Relaxed point defects in Mg2HgSe3 (Cc)

Each is one defect in a periodic cell, named by the atoms that it adds and removes. Nearby atoms may have rearranged, and its site needn't be the most stable one. Unless it was free, the lattice is the bulk crystal's, which may come from another functional.

Ag in place of one Hg atom (AgHg7Mg16Se24, charge -1), relaxed in r2SCAN+rVV10:
48
Lattice="6.145 -6.3545 -6.9282 6.145 6.3545 -6.9282 8.5291 -6.3545 6.9423" pbc="T T T"
Mg 11.052 -1.026 -10.385
Se 13.483 -1.139 -9.564
Se 9.809 -3.066 -9.472
Se 9.907 1.071 -9.472
Mg 13.499 -5.329 -6.951
Mg 6.138 -5.288 -6.914
Mg 9.85 -3.129 -6.902
Ag 6.2 -1.172 -6.863
Hg 13.47 -1.083 -6.869
Mg 9.822 1.012 -6.913
Mg 6.159 3.168 -6.917
Se 8.581 -5.214 -6.11
Se 15.906 -5.207 -6.096
Se 12.255 1.153 -6.091
Se 12.253 -3.302 -6.007
Se 8.707 -1.063 -6.013
Se 8.568 3.07 -6.016
Hg 4.885 1.139 -3.577
Mg 12.291 -7.404 -3.466
Mg 4.931 -3.203 -3.492
Mg 8.597 -1.034 -3.498
Mg 8.606 3.145 -3.454
Mg 15.94 -9.532 -3.445
Hg 15.864 -5.361 -3.385
Hg 8.568 -5.256 -3.425
Mg 12.297 -3.203 -3.443
Hg 12.248 1.076 -3.393
Se 3.696 -1.112 -2.665
Se 14.661 -7.532 -2.59
Se 11.111 -5.302 -2.561
Se 11.012 -1.151 -2.613
Se 7.423 1.056 -2.571
Se 10.995 -9.423 -2.546
Se 7.327 -3.06 -2.548
Se 14.688 -3.076 -2.547
Mg 11.076 -9.514 0.028
Mg 11.065 -5.316 0.008
Mg 7.385 -3.147 0.01
Hg 3.643 -1.089 0.004
Hg 11.012 -1.071 0.083
Se 13.479 -5.279 0.757
Se 13.424 -9.649 0.929
Se 9.873 -7.412 0.908
Se 9.774 -3.297 0.915
Se 6.191 -1.063 0.901
Se 13.557 -1.069 0.929
Mg 9.802 -7.403 3.467
Se 8.648 -5.303 4.387

Ag in place of one Hg atom (AgHg7Mg16Se24, charge +1), loosely relaxed in r2SCAN+rVV10:
48
Lattice="6.145 -6.3545 -6.9282 6.145 6.3545 -6.9282 8.5291 -6.3545 6.9423" pbc="T T T"
Mg 14.723 -3.129 -10.404
Mg 11.081 -1.03 -10.443
Se 13.459 -1.096 -9.566
Se 9.874 1.018 -9.494
Se 9.836 -3.049 -9.449
Mg 13.534 -5.355 -6.892
Mg 9.891 -3.147 -6.852
Hg 13.542 -1.079 -6.875
Mg 9.891 1.008 -6.947
Ag 6.48 -1.772 -6.568
Se 8.584 -5.248 -6.189
Se 15.939 -5.281 -6.097
Se 12.308 -3.293 -6.066
Se 8.828 -1.058 -5.968
Se 8.567 2.989 -6.025
Hg 8.332 -5.175 -3.538
Hg 15.93 -4.997 -3.482
Mg 4.909 -3.242 -3.475
Mg 12.238 -3.104 -3.527
Mg 8.584 -1.059 -3.467
Hg 12.093 1.162 -3.478
Mg 12.093 -7.212 -3.399
Hg 4.913 0.991 -2.852
Se 10.888 -5.105 -2.699
Se 14.63 -2.862 -2.667
Se 3.608 -1.192 -2.599
Se 10.988 -1.077 -2.609
Se 10.956 -9.34 -2.547
Se 7.252 -2.998 -2.498
Se 7.479 1.085 -2.54
Se 14.358 -6.82 -2.093
Mg 11.034 -5.31 -0.198
Mg 14.789 -3.298 -0.183
Mg 14.667 -11.806 0.014
Mg 11.022 -9.527 0.009
Se 13.677 -5.696 -0.03
Hg 11.134 -1.088 0.043
Mg 7.454 -3.165 0.054
Hg 3.692 -1.166 0.176
Se 6.156 -5.209 0.806
Se 9.946 -7.358 0.864
Se 13.629 -1.283 0.9
Se 13.326 -9.894 0.966
Se 9.87 -3.29 0.969
Se 6.259 -1.088 0.993
Mg 9.769 -7.216 3.395
Mg 9.91 -3.372 3.5
Se 8.521 -5.223 4.391

Ag in place of one Hg atom (AgHg7Mg16Se24, charge +3), loosely relaxed in r2SCAN+rVV10:
48
Lattice="6.145 -6.3545 -6.9282 6.145 6.3545 -6.9282 8.5291 -6.3545 6.9423" pbc="T T T"
Mg 11.181 -1.048 -10.51
Se 13.615 -1.117 -9.722
Se 9.829 -2.951 -9.47
Se 9.895 0.933 -9.506
Se 6.935 -1.025 -7.502
Hg 13.679 -1.133 -7.104
Mg 6.25 -5.327 -7.037
Mg 17.083 -3.339 -7.02
Mg 9.893 1.019 -6.967
Mg 6.331 3.15 -7.021
Mg 13.415 -5.301 -6.944
Mg 9.948 -3.23 -6.948
Se 15.86 -5.403 -6.208
Se 8.628 -5.228 -6.171
Se 12.338 1.003 -6.228
Se 12.335 -3.185 -6.072
Se 8.655 3.016 -6.065
Se 8.718 -1.115 -5.979
Mg 11.612 -7.328 -3.698
Hg 16.178 -4.822 -3.728
Hg 12.222 1.047 -3.611
Hg 8.599 -5.155 -3.504
Mg 12.291 -3.127 -3.545
Mg 8.641 3.091 -3.515
Mg 4.919 -3.295 -3.392
Mg 8.46 -1.025 -3.316
Hg 4.847 1.144 -3.348
Se 10.945 -1.114 -2.754
Se 3.669 -1.154 -2.747
Se 11.044 -9.491 -2.611
Se 11.125 -5.174 -2.571
Se 14.67 -3.047 -2.609
Se 7.369 1.11 -2.563
Se 7.283 -3.097 -2.536
Mg 10.859 -5.133 -0.051
Hg 11.181 -1.169 -0.106
Hg 3.634 -1.116 -0.082
Mg 7.294 -3.169 0.019
Se 10.13 -7.429 0.841
Ag 13.31 -7.423 0.761
Se 13.626 -1.103 0.816
Se 13.25 -4.946 0.893
Se 9.67 -3.123 0.933
Se 6.153 -1.055 0.854
Se 13.267 -9.905 0.987
Mg 9.772 -7.365 3.398
Mg 10.002 -3.471 3.385
Se 8.587 -5.297 4.302

Ag in place of one Hg atom (AgHg7Mg16Se24, charge +2, atomic moments summing to 0.7 μB), loosely relaxed in r2SCAN+rVV10:
48
Lattice="6.145 -6.3545 -6.9282 6.145 6.3545 -6.9282 8.5291 -6.3545 6.9423" pbc="T T T"
Mg 11.098 -0.947 -10.417
Mg 14.699 -3.121 -10.341
Se 9.826 -3.009 -9.535
Se 13.466 -1.065 -9.541
Se 9.887 1.101 -9.465
Ag 7.053 -0.997 -7.631
Mg 6.467 3.962 -7.076
Mg 6.202 -4.978 -6.963
Mg 16.902 -3.193 -6.95
Mg 13.511 -5.357 -6.902
Mg 9.912 -3.125 -6.943
Hg 13.229 -1.04 -6.866
Mg 9.901 1.141 -6.919
Se 15.922 -5.347 -6.105
Se 8.589 -5.138 -6.094
Se 19.645 -7.039 -6.017
Se 12.257 -3.334 -6.012
Se 8.89 -0.999 -5.971
Se 8.501 3.065 -5.963
Mg 12.161 -7.407 -3.557
Mg 12.24 -3.171 -3.464
Hg 8.577 -5.226 -3.396
Hg 15.919 -5.203 -3.447
Mg 8.569 -1.017 -3.45
Hg 12.201 1.134 -3.385
Mg 4.915 -3.126 -3.291
Se 14.642 -7.516 -2.953
Hg 4.872 1.025 -2.88
Se 10.999 -1.105 -2.669
Se 11.137 -5.302 -2.593
Se 3.514 -1.136 -2.551
Se 10.944 -9.393 -2.542
Se 14.616 -3.07 -2.509
Se 7.334 -3.034 -2.549
Se 7.439 1.091 -2.546
Mg 11.098 -5.73 -0.108
Mg 7.571 -3.191 -0.005
Hg 10.995 -1.224 -0.026
Hg 3.657 -1.078 0.186
Se 13.497 -7.04 0.815
Se 10.021 -3.526 0.814
Se 6.224 -1.136 0.837
Se 9.651 -7.489 0.931
Se 6.138 -5.099 0.868
Se 13.156 -9.385 1.027
Mg 9.856 -3.25 3.341
Mg 9.646 -7.35 3.445
Se 8.605 -5.21 4.389

Ag in place of one Hg atom (AgHg15Mg32Se48, atomic moments summing to 0.7 μB), relaxed in r2SCAN+rVV10:
96
Lattice="-14.6741 0 -0.0141 -7.3371 12.7091 -0.0071 4.9529 0 -13.8634" pbc="T T T"
Mg -9.735 1.022 -13.856
Mg -2.391 1.057 -13.864
Mg 1.341 3.189 -13.855
Hg -2.345 5.253 -13.865
Mg -2.345 9.541 -13.864
Hg -13.348 11.614 -13.878
Hg -6.005 11.616 -13.868
Mg -6.047 3.237 -13.821
Ag -9.73 5.271 -13.836
Mg -6.08 7.364 -13.831
Se -10.935 7.489 -13.175
Se -7.291 1.116 -13.085
Se 0.046 1.121 -13.073
Se -3.624 7.472 -13.081
Se -10.936 3.085 -13.019
Se -14.629 9.436 -12.963
Se -7.296 9.446 -12.962
Se -10.846 11.656 -12.951
Se -3.638 3.087 -12.946
Se -7.242 5.3 -12.937
Se 0.164 5.281 -12.937
Se -3.508 11.623 -12.928
Mg -10.914 3.157 -10.461
Hg -10.874 7.408 -10.519
Hg -7.258 1.106 -10.433
Hg 0.087 1.093 -10.414
Mg -3.582 3.149 -10.388
Mg -7.269 5.298 -10.413
Mg 0.031 5.306 -10.379
Hg -3.587 7.444 -10.426
Mg -14.604 9.507 -10.403
Mg -7.265 9.515 -10.408
Mg -10.975 11.645 -10.397
Mg -3.64 11.668 -10.372
Se -12.189 5.234 -9.644
Se -4.843 5.229 -9.594
Se -15.866 11.592 -9.624
Se -8.536 11.588 -9.619
Se -4.758 1.052 -9.488
Se 2.585 1.088 -9.465
Se -8.541 3.271 -9.502
Se -1.194 3.259 -9.466
Se -8.415 7.41 -9.501
Se -1.087 7.418 -9.462
Se -12.193 9.565 -9.528
Se -4.878 9.615 -9.492
Hg -12.133 5.239 -6.985
Mg -12.171 9.509 -6.952
Hg -15.834 11.61 -6.963
Hg -8.49 11.613 -6.958
Mg -4.872 1.037 -6.931
Mg -12.22 1.079 -6.913
Mg -8.499 3.184 -6.948
Mg -1.161 3.186 -6.904
Hg -4.818 5.252 -6.936
Mg -15.882 7.399 -6.917
Mg -8.544 7.396 -6.942
Mg -4.839 9.55 -6.933
Se -6.11 7.47 -6.157
Se -9.776 1.118 -6.148
Se -2.437 1.11 -6.137
Se -13.44 7.433 -6.119
Se -13.325 11.619 -6.051
Se -13.453 3.125 -5.97
Se -6.113 3.08 -6.029
Se -9.653 5.281 -6.024
Se -2.32 5.282 -5.994
Se -17.123 9.446 -6.032
Se -9.784 9.437 -6.037
Se -5.992 11.654 -6.026
Hg -9.742 1.103 -3.484
Hg -2.393 1.102 -3.471
Mg -6.091 3.161 -3.469
Mg -9.792 5.3 -3.461
Hg -6.092 7.453 -3.494
Mg -17.081 9.522 -3.473
Mg -9.75 9.516 -3.473
Mg -13.433 11.668 -3.49
Mg -6.107 11.663 -3.467
Mg -13.434 3.193 -3.389
Mg -2.49 5.31 -3.443
Hg -13.402 7.442 -3.443
Se -7.355 5.237 -2.671
Se -18.348 11.595 -2.68
Se -11.008 11.594 -2.674
Se -7.238 1.059 -2.561
Se -3.705 3.257 -2.553
Se -14.756 5.281 -2.574
Se -3.593 7.433 -2.56
Se -14.683 9.634 -2.582
Se -7.36 9.628 -2.562
Se 0.104 1.06 -2.539
Se -11.029 3.27 -2.532
Se -10.903 7.416 -2.539
Mg -18.351 7.39 -0.02
Mg -14.627 9.584 -0.023
